Relaxed surfaces of Al2GaN3 (Cmc21)

Miller indices refer to the conventional cell with roughly a = 9.4 Å, b = 5.4 Å, c = 5.0 Å. A slab's termination, or an adsorbate's site, needn't be the most stable one. Unless it was free, the lattice is the bulk crystal's, which may come from another functional.

A (100) slab (12 Al, 6 Ga and 18 N atoms), relaxed in r2SCAN with the first 12 atoms held:
36
Lattice="5.0561 0 0 0 5.4204 0 0 0 26.4515" pbc="T T F"
Al 2.53 1.812 11.666
N 4.427 1.83 11.695
Al 0.002 3.609 11.666
N 1.899 3.59 11.695
Al 0.002 0.898 13.21
N 1.899 0.88 13.181
Al 2.53 4.522 13.21
N 4.427 4.54 13.181
Ga 2.532 1.795 14.786
N 4.491 1.763 14.786
Ga 0.004 3.626 14.786
N 1.963 3.658 14.786
N 1.859 0.881 7.015
N 4.387 4.539 7.015
Al 0.092 0.731 7.178
Al 2.62 4.689 7.178
Al 2.517 1.824 8.463
N 4.414 1.83 8.478
N 1.886 3.59 8.478
Al 5.045 3.597 8.463
Ga 0.006 0.909 10.103
N 1.967 0.958 10.087
Ga 2.534 4.511 10.103
N 4.495 4.462 10.087
Al 0.005 0.894 16.35
N 1.905 0.89 16.394
Al 2.533 4.527 16.35
N 4.433 4.531 16.394
N 4.419 1.83 17.886
N 1.891 3.591 17.886
Al 2.526 1.825 17.951
Al 5.054 3.595 17.951
Ga 0.117 0.751 19.297
Ga 2.645 4.669 19.297
N 1.931 0.947 19.477
N 4.459 4.473 19.477

A (110) slab (12 Al, 6 Ga and 18 N atoms), relaxed in r2SCAN:
36
Lattice="5.0561 0 0 0 5.4217 0 0 0 26.4606" pbc="T T F"
N 4.446 0.888 7.01
N 1.859 4.478 6.99
Ga 2.628 0.727 7.174
Al 0.095 4.668 7.167
Al 5.042 1.824 8.492
Al 2.516 3.593 8.479
N 4.411 3.592 8.483
N 1.882 1.829 8.569
Al 2.525 0.913 10.113
N 4.424 0.963 10.095
Ga 0 4.533 10.102
N 1.963 4.532 10.057
N 1.893 1.764 11.668
Al 5.053 1.801 11.66
Ga 2.526 3.611 11.673
N 4.486 3.597 11.704
Al 2.527 0.899 13.221
N 4.423 0.887 13.189
Al 5.055 4.531 13.239
N 1.895 4.543 13.272
N 1.958 1.833 14.757
Ga 5.054 1.818 14.787
Al 2.525 3.629 14.801
N 4.422 3.666 14.792
Al 5.053 4.516 16.347
Ga 2.528 0.897 16.358
N 4.491 0.898 16.403
N 1.896 4.467 16.366
N 4.41 3.601 17.892
N 1.883 1.838 17.977
Al 5.044 1.837 17.982
Al 2.514 3.605 17.968
Al 2.623 0.762 19.294
Ga 0.1 4.703 19.287
N 4.387 0.952 19.47
N 1.918 4.542 19.451

A (310) slab (16 Al, 8 Ga and 24 N atoms), relaxed in r2SCAN:
48
Lattice="5.0561 0 0 0 9.3891 0 0 0 23.0216" pbc="T T F"
N 1.942 3.17 7.01
N 1.87 9.351 7.019
N 1.869 6.261 7.09
Ga 0.148 3.145 7.247
Al 0.125 9.376 7.248
Al 0.121 6.269 7.272
Ga 2.497 1.55 7.8
Al 2.498 4.716 7.824
Al 2.494 7.821 7.799
N 4.392 7.828 7.833
N 4.45 1.535 7.91
N 4.396 4.733 7.913
Al 0.005 4.685 9.742
N 1.893 4.658 9.684
N 1.96 7.866 9.682
Al 0.002 1.571 9.755
N 1.886 1.567 9.755
Ga 0.015 7.84 9.751
Al 2.514 0.017 10.591
N 4.414 0.044 10.631
Al 2.513 3.128 10.573
N 4.414 3.134 10.562
N 4.48 6.226 10.629
Ga 2.516 6.252 10.59
Ga 5.044 3.145 12.432
N 1.952 3.171 12.393
Al 5.041 6.269 12.448
N 1.886 9.353 12.391
Al 5.042 9.38 12.43
N 1.885 6.263 12.459
N 4.488 1.531 13.34
Ga 2.543 1.557 13.271
Al 2.534 4.711 13.28
N 4.421 4.739 13.337
Al 2.53 7.825 13.266
N 4.414 7.83 13.267
N 1.868 4.664 15.109
N 1.922 7.862 15.112
N 1.864 1.569 15.189
Al 5.022 1.576 15.223
Al 5.026 4.681 15.198
Ga 5.025 7.846 15.221
Al 2.649 3.128 15.75
Al 2.653 0.021 15.773
Ga 2.676 6.252 15.775
N 4.397 3.136 15.932
N 4.398 0.045 16.003
N 4.47 6.227 16.011

A (010) slab (16 Al, 8 Ga and 24 N atoms), relaxed in r2SCAN:
48
Lattice="5.0561 0 0 0 9.3914 0 0 0 23.021" pbc="T T F"
N 4.398 1.606 7.018
N 4.398 7.785 7.018
N 4.47 4.696 7.082
Al 2.653 1.571 7.249
Al 2.653 7.821 7.249
Ga 2.673 4.696 7.272
N 1.916 0 7.833
Ga 5.016 0 7.776
Al 5.027 3.118 7.822
Al 5.027 6.273 7.822
N 1.869 3.095 7.914
N 1.869 6.296 7.914
Al 2.534 3.121 9.743
N 4.421 3.09 9.684
Al 2.534 6.27 9.743
N 4.421 6.301 9.684
Ga 2.538 0 9.763
N 4.48 0 9.75
N 1.886 1.604 10.631
Al 5.042 1.572 10.59
N 1.951 4.696 10.563
Ga 5.043 4.696 10.571
N 1.886 7.787 10.631
Al 5.042 7.819 10.59
Al 2.514 1.572 12.431
N 4.414 1.604 12.39
Ga 2.515 4.696 12.45
Al 2.514 7.819 12.431
N 4.414 7.787 12.39
N 4.479 4.696 12.458
Ga 0.01 0 13.258
N 1.952 0 13.271
Al 0.006 3.121 13.278
N 1.893 3.09 13.337
Al 0.006 6.27 13.278
N 1.893 6.301 13.337
N 4.397 3.095 15.107
N 4.397 6.296 15.107
Ga 2.488 0 15.245
N 4.444 0 15.188
Al 2.499 3.118 15.199
Al 2.499 6.273 15.199
Ga 0.145 4.696 15.749
Al 0.125 1.571 15.772
Al 0.125 7.821 15.772
N 1.942 4.696 15.939
N 1.87 1.606 16.003
N 1.87 7.785 16.003

A (100) slab (24 Al, 12 Ga and 36 N atoms), relaxed in r2SCAN:
72
Lattice="5.0561 0 0 0 10.8408 0 0 0 28.0272" pbc="T T F"
N 4.452 7.186 6.954
N 1.924 9.079 6.961
Ga 2.649 7.395 7.144
Ga 0.12 8.869 7.15
Al 5.029 6.233 8.448
N 1.874 6.275 8.523
Al 2.5 10.028 8.456
N 4.401 9.986 8.531
N 1.867 0.892 8.619
N 4.395 4.527 8.609
Al 0.108 0.797 8.784
Al 2.637 4.622 8.775
N 4.425 7.242 10.024
N 1.897 9.02 10.033
Al 2.511 1.804 10.062
N 4.404 1.833 10.088
N 1.876 3.586 10.079
Al 5.04 3.615 10.052
Al 2.525 7.254 10.082
Al 5.053 9.008 10.091
Ga 5.046 6.326 11.632
N 1.956 6.363 11.641
Ga 2.517 9.936 11.644
Ga 0.005 0.921 11.708
N 1.959 0.96 11.686
Ga 2.533 4.498 11.696
N 4.487 4.46 11.673
N 4.485 9.898 11.653
Al 5.054 3.607 13.241
Al 2.525 7.238 13.217
N 4.421 7.25 13.247
Al 5.051 9.029 13.237
Al 2.524 1.808 13.262
N 4.421 1.83 13.298
N 1.892 3.586 13.28
N 1.894 9.016 13.265
N 4.42 4.545 14.747
N 1.893 6.301 14.73
N 1.893 0.881 14.781
Al 5.053 0.892 14.81
Al 2.526 4.524 14.786
Al 5.052 6.323 14.766
Al 2.522 9.943 14.79
N 4.422 9.955 14.762
Ga 0.005 3.632 16.331
Ga 2.533 7.21 16.319
N 4.487 7.17 16.341
Ga 2.518 1.804 16.395
N 4.484 1.767 16.386
N 1.959 3.67 16.354
Ga 5.045 9.035 16.383
N 1.957 9.074 16.374
Al 5.054 0.877 17.945
N 4.404 4.544 17.949
N 1.876 6.298 17.939
Al 2.525 9.963 17.936
N 1.897 0.888 18.004
Al 2.512 4.516 17.975
Al 5.039 6.326 17.965
N 4.425 9.951 17.994
Al 2.637 7.333 19.243
Al 0.109 3.509 19.252
N 1.867 3.603 19.418
N 4.395 7.239 19.408
N 4.402 1.855 19.504
N 1.873 8.986 19.496
Al 2.501 1.897 19.579
Al 5.028 8.943 19.571
Ga 0.12 0.736 20.883
Ga 2.648 10.102 20.877
N 1.924 0.945 21.073
N 4.452 9.892 21.066
